Relaxed structures from a DFT study of the reaction Ga(CH3)3(g) → Ga(CH3)2* + CH3* (dissociative adsorption; the two halves go to the two atoms of one dimer) at whichever two nearby dimer atoms give the lowest path (bare Si and bare Si) on clean Si(001)-2×1

They can include metastable forms and reference structures, such as a clean host or a free molecule. Learned potentials proposed many of the starting structures, and made any amorphous part.

A slab (C3GaH41Si112), relaxed in r2SCAN+rVV10 with the first 64 atoms held:
157
Lattice="15.3748 0 0 0 15.3748 0 0 0 27.5" pbc="T T F"
H 1.922 0.789 6
H 5.766 0.789 6
H 9.609 0.789 6
H 13.453 0.789 6
H 1.922 3.055 6
H 5.766 3.055 6
H 9.609 3.055 6
H 13.453 3.055 6
H 1.922 4.633 6
H 5.766 4.633 6
H 9.609 4.633 6
H 13.453 4.633 6
H 1.922 6.899 6
H 5.766 6.899 6
H 9.609 6.899 6
H 13.453 6.899 6
H 1.922 8.476 6
H 5.766 8.476 6
H 9.609 8.476 6
H 13.453 8.476 6
H 1.922 10.742 6
H 5.766 10.742 6
H 9.609 10.742 6
H 13.453 10.742 6
H 1.922 12.32 6
H 5.766 12.32 6
H 9.609 12.32 6
H 13.453 12.32 6
H 1.922 14.586 6
H 5.766 14.586 6
H 9.609 14.586 6
H 13.453 14.586 6
Si 1.922 1.922 6.968
Si 5.766 1.922 6.968
Si 9.609 1.922 6.968
Si 13.453 1.922 6.968
Si 1.922 5.766 6.968
Si 5.766 5.766 6.968
Si 9.609 5.766 6.968
Si 13.453 5.766 6.968
Si 1.922 9.609 6.968
Si 5.766 9.609 6.968
Si 9.609 9.609 6.968
Si 13.453 9.609 6.968
Si 1.922 13.453 6.968
Si 5.766 13.453 6.968
Si 9.609 13.453 6.968
Si 13.453 13.453 6.968
Si 0 1.922 8.327
Si 3.844 1.922 8.327
Si 7.687 1.922 8.327
Si 11.531 1.922 8.327
Si 0 5.766 8.327
Si 3.844 5.766 8.327
Si 7.687 5.766 8.327
Si 11.531 5.766 8.327
Si 0 9.609 8.327
Si 3.844 9.609 8.327
Si 7.687 9.609 8.327
Si 11.531 9.609 8.327
Si 0 13.453 8.327
Si 3.844 13.453 8.327
Si 7.687 13.453 8.327
Si 11.531 13.453 8.327
Si 3.86 0 9.688
Si 7.622 0 9.682
Si 11.546 0 9.686
Si 15.312 0 9.68
Si 3.897 3.841 9.684
Si 7.667 3.842 9.687
Si 11.582 3.843 9.685
Si 15.357 3.842 9.684
Si 3.872 7.687 9.68
Si 7.635 7.687 9.682
Si 11.56 7.687 9.679
Si 15.324 7.687 9.681
Si 3.897 11.534 9.684
Si 7.668 11.533 9.687
Si 11.582 11.532 9.685
Si 15.357 11.533 9.684
Si 1.888 0 10.942
Si 9.575 0 10.942
Si 1.909 7.687 10.937
Si 9.596 7.687 10.934
Si 1.944 3.844 10.953
Si 9.629 3.847 10.957
Si 1.945 11.532 10.952
Si 9.63 11.528 10.957
Si 5.739 -0.001 11.146
Si 13.427 0 11.139
Si 5.786 3.835 11.137
Si 13.476 3.837 11.13
Si 5.749 7.687 11.138
Si 13.438 7.687 11.134
Si 5.787 11.54 11.137
Si 13.475 11.537 11.13
Si 1.92 1.918 12.273
Si 9.609 1.918 12.275
Si 1.956 5.772 12.263
Si 9.643 5.78 12.268
Si 1.957 9.603 12.26
Si 9.643 9.595 12.268
Si 1.92 13.457 12.275
Si 9.611 13.457 12.276
Si 13.46 1.921 12.547
Si 5.754 5.756 12.536
Si 13.446 5.756 12.53
Si 5.755 9.618 12.536
Si 13.446 9.618 12.528
Si 13.46 13.453 12.546
Si 5.77 1.917 12.559
Si 5.77 13.456 12.559
Si 0.11 5.81 13.749
Si 0.111 9.566 13.743
Si 0.105 1.804 13.813
Si 7.799 1.8 13.821
Si 3.737 2.016 13.807
Si 11.435 2.018 13.799
Si 3.734 5.692 13.797
Si 11.431 5.699 13.793
Si 7.795 5.811 13.757
Si 7.795 9.563 13.758
Si 3.734 9.684 13.795
Si 11.432 9.674 13.792
Si 3.738 13.359 13.81
Si 11.437 13.355 13.801
Si 0.104 13.571 13.813
Si 7.799 13.572 13.821
Si 2.835 0 14.547
Si 10.554 -0.001 14.544
Si 1.021 3.816 14.532
Si 8.723 3.813 14.525
Si 1.018 11.558 14.53
Si 8.725 11.559 14.527
Si 3.143 7.688 14.876
Si 10.849 7.687 14.889
Si 0.752 7.69 15.031
Si 8.464 7.686 15.036
Si 3.235 3.851 15.231
Si 10.936 3.852 15.223
Si 3.232 11.523 15.231
Si 10.939 11.52 15.224
Si 0.61 0 15.284
Si 8.332 -0.001 15.284
H 6.672 7.684 16.756
C 7.763 7.685 16.782
H 8.099 6.799 17.325
Ga 15.298 7.72 17.288
H 8.098 8.57 17.326
H 14.037 9.896 17.569
H 14.141 5.521 17.736
H 0.378 10.165 17.853
H 0.502 5.323 17.953
C 14.926 9.479 18.052
C 15.036 5.989 18.156
H 14.748 9.437 19.126
H 14.902 6.081 19.234

A slab (C3GaH41Si112), relaxed in r2SCAN+rVV10 with the first 64 atoms held:
157
Lattice="15.3748 0 0 0 15.3748 0 0 0 27.5" pbc="T T F"
H 1.922 0.789 6
H 5.766 0.789 6
H 9.609 0.789 6
H 13.453 0.789 6
H 1.922 3.055 6
H 5.766 3.055 6
H 9.609 3.055 6
H 13.453 3.055 6
H 1.922 4.633 6
H 5.766 4.633 6
H 9.609 4.633 6
H 13.453 4.633 6
H 1.922 6.899 6
H 5.766 6.899 6
H 9.609 6.899 6
H 13.453 6.899 6
H 1.922 8.476 6
H 5.766 8.476 6
H 9.609 8.476 6
H 13.453 8.476 6
H 1.922 10.742 6
H 5.766 10.742 6
H 9.609 10.742 6
H 13.453 10.742 6
H 1.922 12.32 6
H 5.766 12.32 6
H 9.609 12.32 6
H 13.453 12.32 6
H 1.922 14.586 6
H 5.766 14.586 6
H 9.609 14.586 6
H 13.453 14.586 6
Si 1.922 1.922 6.968
Si 5.766 1.922 6.968
Si 9.609 1.922 6.968
Si 13.453 1.922 6.968
Si 1.922 5.766 6.968
Si 5.766 5.766 6.968
Si 9.609 5.766 6.968
Si 13.453 5.766 6.968
Si 1.922 9.609 6.968
Si 5.766 9.609 6.968
Si 9.609 9.609 6.968
Si 13.453 9.609 6.968
Si 1.922 13.453 6.968
Si 5.766 13.453 6.968
Si 9.609 13.453 6.968
Si 13.453 13.453 6.968
Si 0 1.922 8.327
Si 3.844 1.922 8.327
Si 7.687 1.922 8.327
Si 11.531 1.922 8.327
Si 0 5.766 8.327
Si 3.844 5.766 8.327
Si 7.687 5.766 8.327
Si 11.531 5.766 8.327
Si 0 9.609 8.327
Si 3.844 9.609 8.327
Si 7.687 9.609 8.327
Si 11.531 9.609 8.327
Si 0 13.453 8.327
Si 3.844 13.453 8.327
Si 7.687 13.453 8.327
Si 11.531 13.453 8.327
Si 3.876 0 9.693
Si 7.646 0.002 9.692
Si 15.325 0.001 9.675
Si 3.889 3.842 9.671
Si 7.646 3.846 9.674
Si 11.568 3.844 9.689
Si 15.348 3.843 9.685
Si 3.875 7.686 9.685
Si 7.641 7.689 9.687
Si 11.563 7.689 9.673
Si 15.328 7.69 9.672
Si 3.897 11.533 9.674
Si 7.672 11.52 9.697
Si 11.57 11.528 9.703
Si 15.348 11.534 9.69
Si 11.562 15.373 9.681
Si 1.9 -0.001 10.94
Si 1.942 3.843 10.939
Si 9.598 3.833 10.941
Si 1.903 7.69 10.936
Si 9.611 7.693 10.937
Si 1.948 11.537 10.939
Si 9.623 11.502 11
Si 9.609 15.353 10.953
Si 13.445 0.003 11.127
Si 5.764 3.838 11.121
Si 13.463 3.84 11.137
Si 5.752 7.685 11.146
Si 13.444 7.703 11.115
Si 5.774 11.537 11.125
Si 13.468 11.553 11.15
Si 5.762 15.372 11.155
Si 9.552 5.77 12.242
Si 1.92 1.922 12.265
Si 9.599 1.913 12.269
Si 1.92 5.768 12.261
Si 1.924 9.611 12.26
Si 9.592 9.551 12.345
Si 9.626 13.444 12.294
Si 1.923 13.454 12.273
Si 5.765 1.931 12.547
Si 13.455 1.921 12.542
Si 5.754 5.746 12.534
Si 13.487 5.782 12.509
Si 5.752 9.624 12.532
Si 13.475 9.615 12.532
Si 5.776 13.443 12.555
Si 13.438 13.48 12.561
Si 11.451 5.818 13.727
Si 0.104 1.812 13.799
Si 11.427 1.843 13.79
Si 3.736 2.033 13.798
Si 7.79 2.021 13.804
Si 3.734 5.654 13.795
Si 7.779 5.695 13.773
Si 0.112 5.882 13.801
Si 0.116 9.509 13.795
Si 7.753 9.64 13.802
Si 3.735 9.725 13.796
Si 11.494 9.755 13.844
Si 3.745 13.342 13.803
Si 7.799 13.349 13.825
Si 11.404 13.534 13.801
Si 0.099 13.571 13.801
Si 2.864 -0.001 14.535
Si 8.697 0 14.542
Si 0.981 3.844 14.531
Si 10.475 3.849 14.512
Si 2.858 7.69 14.523
Si 0.986 11.544 14.534
Si 10.586 7.783 14.603
Si 8.222 7.667 14.982
Si 8.356 11.481 15.143
Si 10.883 11.63 15.066
Si 10.917 0.019 15.208
Si 8.272 3.867 15.229
Si 0.639 0.003 15.26
Si 3.204 3.845 15.257
Si 0.635 7.696 15.258
Si 3.21 11.532 15.263
H 6.58 7.296 16.762
C 7.631 7.599 16.764
H 7.711 8.575 17.24
Ga 9.676 11.516 17.244
H 8.192 6.868 17.348
H 10.183 8.974 17.425
H 9.033 13.988 17.612
C 10.04 9.798 18.128
C 9.539 13.226 18.203
H 10.532 13.597 18.461
H 10.962 9.919 18.701
H 9.241 9.526 18.819
H 8.974 13.06 19.122

A slab (C3GaH41Si112), relaxed in r2SCAN+rVV10 with the first 64 atoms held:
157
Lattice="15.3748 0 0 0 15.3748 0 0 0 27.5" pbc="T T F"
H 1.922 0.789 6
H 5.766 0.789 6
H 9.609 0.789 6
H 13.453 0.789 6
H 1.922 3.055 6
H 5.766 3.055 6
H 9.609 3.055 6
H 13.453 3.055 6
H 1.922 4.633 6
H 5.766 4.633 6
H 9.609 4.633 6
H 13.453 4.633 6
H 1.922 6.899 6
H 5.766 6.899 6
H 9.609 6.899 6
H 13.453 6.899 6
H 1.922 8.476 6
H 5.766 8.476 6
H 9.609 8.476 6
H 13.453 8.476 6
H 1.922 10.742 6
H 5.766 10.742 6
H 9.609 10.742 6
H 13.453 10.742 6
H 1.922 12.32 6
H 5.766 12.32 6
H 9.609 12.32 6
H 13.453 12.32 6
H 1.922 14.586 6
H 5.766 14.586 6
H 9.609 14.586 6
H 13.453 14.586 6
Si 1.922 1.922 6.968
Si 5.766 1.922 6.968
Si 9.609 1.922 6.968
Si 13.453 1.922 6.968
Si 1.922 5.766 6.968
Si 5.766 5.766 6.968
Si 9.609 5.766 6.968
Si 13.453 5.766 6.968
Si 1.922 9.609 6.968
Si 5.766 9.609 6.968
Si 9.609 9.609 6.968
Si 13.453 9.609 6.968
Si 1.922 13.453 6.968
Si 5.766 13.453 6.968
Si 9.609 13.453 6.968
Si 13.453 13.453 6.968
Si 0 1.922 8.327
Si 3.844 1.922 8.327
Si 7.687 1.922 8.327
Si 11.531 1.922 8.327
Si 0 5.766 8.327
Si 3.844 5.766 8.327
Si 7.687 5.766 8.327
Si 11.531 5.766 8.327
Si 0 9.609 8.327
Si 3.844 9.609 8.327
Si 7.687 9.609 8.327
Si 11.531 9.609 8.327
Si 0 13.453 8.327
Si 3.844 13.453 8.327
Si 7.687 13.453 8.327
Si 11.531 13.453 8.327
Si 3.859 0 9.678
Si 7.622 0 9.677
Si 11.553 0 9.69
Si 15.315 0 9.679
Si 3.891 3.842 9.68
Si 7.663 3.848 9.692
Si 11.593 3.844 9.687
Si 15.365 3.84 9.682
Si 3.852 7.687 9.685
Si 7.617 7.688 9.681
Si 11.566 7.687 9.683
Si 15.328 7.688 9.683
Si 3.89 11.533 9.681
Si 7.663 11.527 9.692
Si 11.592 11.53 9.687
Si 15.366 11.534 9.682
Si 1.894 0 10.933
Si 9.575 0 10.936
Si 9.587 7.687 10.919
Si 9.638 3.846 10.956
Si 1.945 3.854 10.957
Si 1.896 7.687 10.962
Si 1.945 11.521 10.958
Si 9.638 11.527 10.956
Si 5.738 0 11.13
Si 13.434 0 11.146
Si 5.776 3.844 11.132
Si 13.488 3.831 11.13
Si 5.731 7.687 11.139
Si 13.444 7.687 11.14
Si 5.776 11.531 11.132
Si 13.488 11.542 11.13
Si 1.923 1.916 12.258
Si 9.607 1.918 12.276
Si 1.951 5.768 12.289
Si 9.616 5.793 12.271
Si 1.951 9.605 12.289
Si 9.617 9.581 12.273
Si 1.924 13.459 12.259
Si 9.608 13.456 12.275
Si 5.754 1.919 12.535
Si 13.496 5.749 12.529
Si 5.696 5.759 12.538
Si 5.697 9.616 12.538
Si 13.495 9.624 12.529
Si 5.756 13.455 12.534
Si 13.479 1.92 12.557
Si 13.479 13.455 12.556
Si 7.74 5.805 13.744
Si 7.74 9.567 13.746
Si 0.133 1.809 13.814
Si 7.774 1.8 13.799
Si 3.738 2.025 13.791
Si 11.438 2.013 13.797
Si 3.702 5.748 13.837
Si 11.473 5.653 13.773
Si 0.127 5.838 13.807
Si 0.127 9.533 13.807
Si 3.703 9.626 13.836
Si 11.474 9.727 13.776
Si 3.739 13.354 13.79
Si 11.439 13.366 13.795
Si 0.132 13.565 13.814
Si 7.776 13.571 13.798
Si 2.862 0.002 14.534
Si 10.526 0.002 14.541
Si 1.039 3.83 14.542
Si 8.68 3.816 14.517
Si 1.035 11.543 14.541
Si 8.682 11.556 14.518
Si 10.748 7.69 14.588
Si 8.397 7.685 15.008
Si 0.693 7.685 15.144
Si 3.199 7.688 15.074
Si 10.902 3.845 15.223
Si 3.259 3.853 15.219
Si 3.255 11.523 15.212
Si 10.904 11.536 15.223
Si 0.643 -0.001 15.279
Si 8.297 15.372 15.269
C 7.866 7.683 16.808
H 6.775 7.679 16.868
H 8.246 6.797 17.32
Ga 2.049 7.687 17.269
H 8.239 8.571 17.321
H 1.433 5.201 17.613
H 1.448 10.179 17.596
C 1.957 5.955 18.199
C 1.947 9.419 18.196
H 2.959 5.577 18.408
H 2.946 9.787 18.435
H 1.429 6.095 19.144
H 1.39 9.284 19.126

A slab (C3GaH41Si112), relaxed in r2SCAN+rVV10 with the first 64 atoms held:
157
Lattice="15.3748 0 0 0 15.3748 0 0 0 27.5" pbc="T T F"
H 1.922 0.789 6
H 5.766 0.789 6
H 9.609 0.789 6
H 13.453 0.789 6
H 1.922 3.055 6
H 5.766 3.055 6
H 9.609 3.055 6
H 13.453 3.055 6
H 1.922 4.633 6
H 5.766 4.633 6
H 9.609 4.633 6
H 13.453 4.633 6
H 1.922 6.899 6
H 5.766 6.899 6
H 9.609 6.899 6
H 13.453 6.899 6
H 1.922 8.476 6
H 5.766 8.476 6
H 9.609 8.476 6
H 13.453 8.476 6
H 1.922 10.742 6
H 5.766 10.742 6
H 9.609 10.742 6
H 13.453 10.742 6
H 1.922 12.32 6
H 5.766 12.32 6
H 9.609 12.32 6
H 13.453 12.32 6
H 1.922 14.586 6
H 5.766 14.586 6
H 9.609 14.586 6
H 13.453 14.586 6
Si 1.922 1.922 6.968
Si 5.766 1.922 6.968
Si 9.609 1.922 6.968
Si 13.453 1.922 6.968
Si 1.922 5.766 6.968
Si 5.766 5.766 6.968
Si 9.609 5.766 6.968
Si 13.453 5.766 6.968
Si 1.922 9.609 6.968
Si 5.766 9.609 6.968
Si 9.609 9.609 6.968
Si 13.453 9.609 6.968
Si 1.922 13.453 6.968
Si 5.766 13.453 6.968
Si 9.609 13.453 6.968
Si 13.453 13.453 6.968
Si 0 1.922 8.327
Si 3.844 1.922 8.327
Si 7.687 1.922 8.327
Si 11.531 1.922 8.327
Si 0 5.766 8.327
Si 3.844 5.766 8.327
Si 7.687 5.766 8.327
Si 11.531 5.766 8.327
Si 0 9.609 8.327
Si 3.844 9.609 8.327
Si 7.687 9.609 8.327
Si 11.531 9.609 8.327
Si 0 13.453 8.327
Si 3.844 13.453 8.327
Si 7.687 13.453 8.327
Si 11.531 13.453 8.327
Si 3.859 0 9.689
Si 7.622 0 9.682
Si 11.545 0 9.686
Si 15.311 0 9.68
Si 3.899 3.841 9.684
Si 7.667 3.843 9.689
Si 11.581 3.843 9.684
Si 15.357 3.842 9.683
Si 3.874 7.687 9.679
Si 7.635 7.687 9.683
Si 11.56 7.687 9.678
Si 15.325 7.687 9.681
Si 3.898 11.534 9.684
Si 7.667 11.532 9.689
Si 11.581 11.532 9.684
Si 15.357 11.533 9.684
Si 1.888 0 10.943
Si 9.574 0 10.943
Si 1.911 7.687 10.933
Si 9.597 7.687 10.935
Si 1.946 3.843 10.95
Si 9.63 3.848 10.958
Si 1.946 11.532 10.951
Si 9.629 11.527 10.959
Si 5.739 0 11.146
Si 13.426 0 11.139
Si 5.786 3.837 11.14
Si 13.474 3.836 11.128
Si 5.749 7.687 11.14
Si 13.437 7.687 11.132
Si 5.785 11.537 11.14
Si 13.474 11.538 11.128
Si 1.919 1.919 12.274
Si 9.609 1.918 12.276
Si 1.961 5.773 12.256
Si 9.644 5.781 12.271
Si 1.961 9.602 12.256
Si 9.644 9.594 12.271
Si 1.919 13.456 12.275
Si 9.609 13.457 12.277
Si 13.459 1.921 12.546
Si 5.751 5.76 12.542
Si 13.447 5.755 12.525
Si 5.751 9.614 12.542
Si 13.447 9.619 12.525
Si 13.459 13.454 12.546
Si 5.769 1.919 12.559
Si 5.769 13.456 12.559
Si 0.115 5.814 13.733
Si 0.114 9.56 13.734
Si 0.104 1.806 13.813
Si 7.797 1.801 13.821
Si 3.737 2.017 13.808
Si 11.435 2.019 13.8
Si 3.727 5.699 13.802
Si 11.435 5.698 13.794
Si 7.796 5.813 13.761
Si 7.795 9.56 13.761
Si 3.726 9.676 13.802
Si 11.435 9.676 13.794
Si 3.737 13.359 13.809
Si 11.435 13.357 13.801
Si 0.103 13.568 13.813
Si 7.796 13.572 13.821
Si 2.835 0.001 14.543
Si 10.552 0 14.545
Si 1.017 3.821 14.527
Si 8.723 3.814 14.526
Si 1.016 11.554 14.527
Si 8.721 11.559 14.526
Si 3.134 7.687 14.907
Si 10.86 7.687 14.894
Si 0.738 7.687 15.035
Si 8.471 7.686 15.041
Si 3.23 3.852 15.229
Si 10.936 3.853 15.225
Si 3.229 11.523 15.228
Si 10.935 11.522 15.223
Si 0.61 0 15.278
Si 8.33 -0.001 15.284
H 6.678 7.686 16.76
C 7.77 7.686 16.787
H 13.458 5.52 17.041
Ga 14.769 7.678 17.038
H 13.399 9.8 17.027
H 8.104 6.8 17.33
H 8.104 8.572 17.33
H 15.059 5.227 17.716
C 14.221 5.928 17.712
C 14.174 9.418 17.7
H 14.991 10.143 17.697
H 13.795 5.985 18.714
H 13.751 9.356 18.702

A slab (C3GaH41Si112), relaxed in r2SCAN+rVV10 with the first 64 atoms held:
157
Lattice="15.3748 0 0 0 15.3748 0 0 0 27.5" pbc="T T F"
H 1.922 0.789 6
H 5.766 0.789 6
H 9.609 0.789 6
H 13.453 0.789 6
H 1.922 3.055 6
H 5.766 3.055 6
H 9.609 3.055 6
H 13.453 3.055 6
H 1.922 4.633 6
H 5.766 4.633 6
H 9.609 4.633 6
H 13.453 4.633 6
H 1.922 6.899 6
H 5.766 6.899 6
H 9.609 6.899 6
H 13.453 6.899 6
H 1.922 8.476 6
H 5.766 8.476 6
H 9.609 8.476 6
H 13.453 8.476 6
H 1.922 10.742 6
H 5.766 10.742 6
H 9.609 10.742 6
H 13.453 10.742 6
H 1.922 12.32 6
H 5.766 12.32 6
H 9.609 12.32 6
H 13.453 12.32 6
H 1.922 14.586 6
H 5.766 14.586 6
H 9.609 14.586 6
H 13.453 14.586 6
Si 1.922 1.922 6.968
Si 5.766 1.922 6.968
Si 9.609 1.922 6.968
Si 13.453 1.922 6.968
Si 1.922 5.766 6.968
Si 5.766 5.766 6.968
Si 9.609 5.766 6.968
Si 13.453 5.766 6.968
Si 1.922 9.609 6.968
Si 5.766 9.609 6.968
Si 9.609 9.609 6.968
Si 13.453 9.609 6.968
Si 1.922 13.453 6.968
Si 5.766 13.453 6.968
Si 9.609 13.453 6.968
Si 13.453 13.453 6.968
Si 0 1.922 8.327
Si 3.844 1.922 8.327
Si 7.687 1.922 8.327
Si 11.531 1.922 8.327
Si 0 5.766 8.327
Si 3.844 5.766 8.327
Si 7.687 5.766 8.327
Si 11.531 5.766 8.327
Si 0 9.609 8.327
Si 3.844 9.609 8.327
Si 7.687 9.609 8.327
Si 11.531 9.609 8.327
Si 0 13.453 8.327
Si 3.844 13.453 8.327
Si 7.687 13.453 8.327
Si 11.531 13.453 8.327
Si 3.859 0 9.678
Si 7.622 0 9.677
Si 11.553 0 9.69
Si 15.315 0 9.679
Si 3.891 3.842 9.68
Si 7.663 3.848 9.692
Si 11.593 3.844 9.687
Si 15.365 3.84 9.682
Si 3.853 7.687 9.685
Si 7.618 7.688 9.682
Si 11.566 7.687 9.683
Si 15.328 7.688 9.683
Si 3.89 11.533 9.681
Si 7.664 11.527 9.692
Si 11.592 11.53 9.687
Si 15.366 11.534 9.681
Si 1.894 0 10.933
Si 9.575 0 10.936
Si 9.588 7.687 10.92
Si 9.638 3.846 10.956
Si 1.945 3.854 10.957
Si 1.897 7.687 10.961
Si 1.945 11.521 10.957
Si 9.638 11.527 10.956
Si 5.737 -0.001 11.13
Si 13.434 0 11.146
Si 5.776 3.844 11.132
Si 13.488 3.832 11.131
Si 5.731 7.687 11.139
Si 13.445 7.687 11.14
Si 5.776 11.531 11.132
Si 13.488 11.542 11.131
Si 1.922 1.916 12.258
Si 9.607 1.918 12.276
Si 1.952 5.768 12.288
Si 9.617 5.792 12.271
Si 1.953 9.606 12.288
Si 9.618 9.581 12.274
Si 1.923 13.458 12.259
Si 9.607 13.456 12.274
Si 5.754 1.919 12.535
Si 13.495 5.75 12.529
Si 5.698 5.759 12.538
Si 5.698 9.616 12.539
Si 13.495 9.624 12.529
Si 5.755 13.455 12.535
Si 13.479 1.92 12.558
Si 13.479 13.454 12.556
Si 7.742 5.806 13.744
Si 7.741 9.567 13.747
Si 0.133 1.81 13.815
Si 7.774 1.8 13.799
Si 3.738 2.026 13.791
Si 11.438 2.013 13.796
Si 3.702 5.747 13.836
Si 11.472 5.654 13.773
Si 0.128 5.838 13.806
Si 0.128 9.535 13.805
Si 3.702 9.628 13.837
Si 11.474 9.726 13.776
Si 3.739 13.352 13.791
Si 11.438 13.367 13.795
Si 0.132 13.565 13.815
Si 7.776 13.571 13.798
Si 2.864 0.002 14.534
Si 10.524 0.002 14.54
Si 1.041 3.831 14.543
Si 8.682 3.815 14.516
Si 1.039 11.544 14.539
Si 8.684 11.556 14.517
Si 10.751 7.69 14.593
Si 8.399 7.685 15.009
Si 0.698 7.687 15.14
Si 3.203 7.688 15.075
Si 10.904 3.845 15.223
Si 3.26 3.853 15.22
Si 3.258 11.523 15.218
Si 10.905 11.536 15.224
Si 0.645 0 15.278
Si 8.296 15.372 15.27
C 7.865 7.683 16.808
H 6.774 7.679 16.867
H 8.244 6.797 17.321
Ga 2.045 7.671 17.269
H 8.238 8.571 17.322
H 1.494 10.174 17.605
H 1.302 5.23 17.655
H 2.943 5.47 18.249
C 1.955 5.928 18.18
C 1.947 9.393 18.214
H 2.945 9.73 18.499
H 1.35 9.262 19.119
H 1.565 6.081 19.189

A slab (C3GaH41Si112), relaxed in r2SCAN+rVV10 with the first 64 atoms held:
157
Lattice="15.3748 0 0 0 15.3748 0 0 0 27.5" pbc="T T F"
H 1.922 0.789 6
H 5.766 0.789 6
H 9.609 0.789 6
H 13.453 0.789 6
H 1.922 3.055 6
H 5.766 3.055 6
H 9.609 3.055 6
H 13.453 3.055 6
H 1.922 4.633 6
H 5.766 4.633 6
H 9.609 4.633 6
H 13.453 4.633 6
H 1.922 6.899 6
H 5.766 6.899 6
H 9.609 6.899 6
H 13.453 6.899 6
H 1.922 8.476 6
H 5.766 8.476 6
H 9.609 8.476 6
H 13.453 8.476 6
H 1.922 10.742 6
H 5.766 10.742 6
H 9.609 10.742 6
H 13.453 10.742 6
H 1.922 12.32 6
H 5.766 12.32 6
H 9.609 12.32 6
H 13.453 12.32 6
H 1.922 14.586 6
H 5.766 14.586 6
H 9.609 14.586 6
H 13.453 14.586 6
Si 1.922 1.922 6.968
Si 5.766 1.922 6.968
Si 9.609 1.922 6.968
Si 13.453 1.922 6.968
Si 1.922 5.766 6.968
Si 5.766 5.766 6.968
Si 9.609 5.766 6.968
Si 13.453 5.766 6.968
Si 1.922 9.609 6.968
Si 5.766 9.609 6.968
Si 9.609 9.609 6.968
Si 13.453 9.609 6.968
Si 1.922 13.453 6.968
Si 5.766 13.453 6.968
Si 9.609 13.453 6.968
Si 13.453 13.453 6.968
Si 0 1.922 8.327
Si 3.844 1.922 8.327
Si 7.687 1.922 8.327
Si 11.531 1.922 8.327
Si 0 5.766 8.327
Si 3.844 5.766 8.327
Si 7.687 5.766 8.327
Si 11.531 5.766 8.327
Si 0 9.609 8.327
Si 3.844 9.609 8.327
Si 7.687 9.609 8.327
Si 11.531 9.609 8.327
Si 0 13.453 8.327
Si 3.844 13.453 8.327
Si 7.687 13.453 8.327
Si 11.531 13.453 8.327
Si 3.859 0 9.689
Si 7.622 0 9.682
Si 11.545 0 9.686
Si 15.311 0 9.68
Si 3.899 3.841 9.684
Si 7.666 3.843 9.689
Si 11.581 3.843 9.684
Si 15.357 3.842 9.684
Si 3.874 7.687 9.679
Si 7.635 7.687 9.683
Si 11.559 7.687 9.677
Si 15.324 7.687 9.68
Si 3.899 11.534 9.684
Si 7.667 11.532 9.689
Si 11.581 11.532 9.684
Si 15.357 11.533 9.684
Si 1.888 0 10.942
Si 9.575 0 10.942
Si 1.911 7.688 10.932
Si 9.596 7.687 10.935
Si 1.947 3.842 10.951
Si 9.63 3.848 10.958
Si 1.947 11.533 10.951
Si 9.63 11.526 10.959
Si 5.739 0 11.147
Si 13.426 0 11.138
Si 5.785 3.837 11.141
Si 13.474 3.836 11.127
Si 5.749 7.687 11.14
Si 13.436 7.687 11.131
Si 5.785 11.537 11.141
Si 13.474 11.539 11.128
Si 1.919 1.918 12.274
Si 9.61 1.918 12.275
Si 1.96 5.773 12.256
Si 9.643 5.78 12.271
Si 1.96 9.602 12.256
Si 9.645 9.593 12.272
Si 1.92 13.457 12.275
Si 9.609 13.457 12.277
Si 13.459 1.92 12.546
Si 5.752 5.759 12.543
Si 13.445 5.755 12.523
Si 5.751 9.614 12.543
Si 13.445 9.619 12.525
Si 13.459 13.454 12.546
Si 5.769 1.918 12.56
Si 5.769 13.456 12.559
Si 0.112 5.814 13.731
Si 0.112 9.563 13.732
Si 0.104 1.805 13.812
Si 7.799 1.8 13.821
Si 3.736 2.016 13.809
Si 11.436 2.019 13.8
Si 3.727 5.698 13.803
Si 11.435 5.698 13.794
Si 7.796 5.811 13.761
Si 7.795 9.56 13.761
Si 3.727 9.676 13.803
Si 11.435 9.674 13.797
Si 3.737 13.36 13.81
Si 11.435 13.356 13.8
Si 0.103 13.571 13.813
Si 7.797 13.572 13.822
Si 2.833 0 14.547
Si 10.554 0 14.547
Si 1.013 3.821 14.527
Si 8.723 3.813 14.526
Si 1.016 11.555 14.526
Si 8.721 11.559 14.526
Si 3.128 7.686 14.903
Si 10.86 7.685 14.897
Si 0.732 7.689 15.034
Si 8.471 7.686 15.041
Si 3.226 3.852 15.228
Si 10.937 3.852 15.226
Si 3.229 11.524 15.229
Si 10.934 11.522 15.223
Si 0.609 0.001 15.282
Si 8.332 -0.001 15.286
H 6.675 7.689 16.757
C 7.767 7.686 16.786
H 13.308 9.734 16.895
Ga 14.729 7.648 17.015
H 13.449 5.476 17.079
H 8.098 6.798 17.329
H 8.103 8.57 17.331
C 14.031 9.367 17.631
H 15.089 5.193 17.661
C 14.247 5.886 17.707
H 14.825 10.113 17.703
H 13.525 9.286 18.593
H 13.874 5.933 18.731
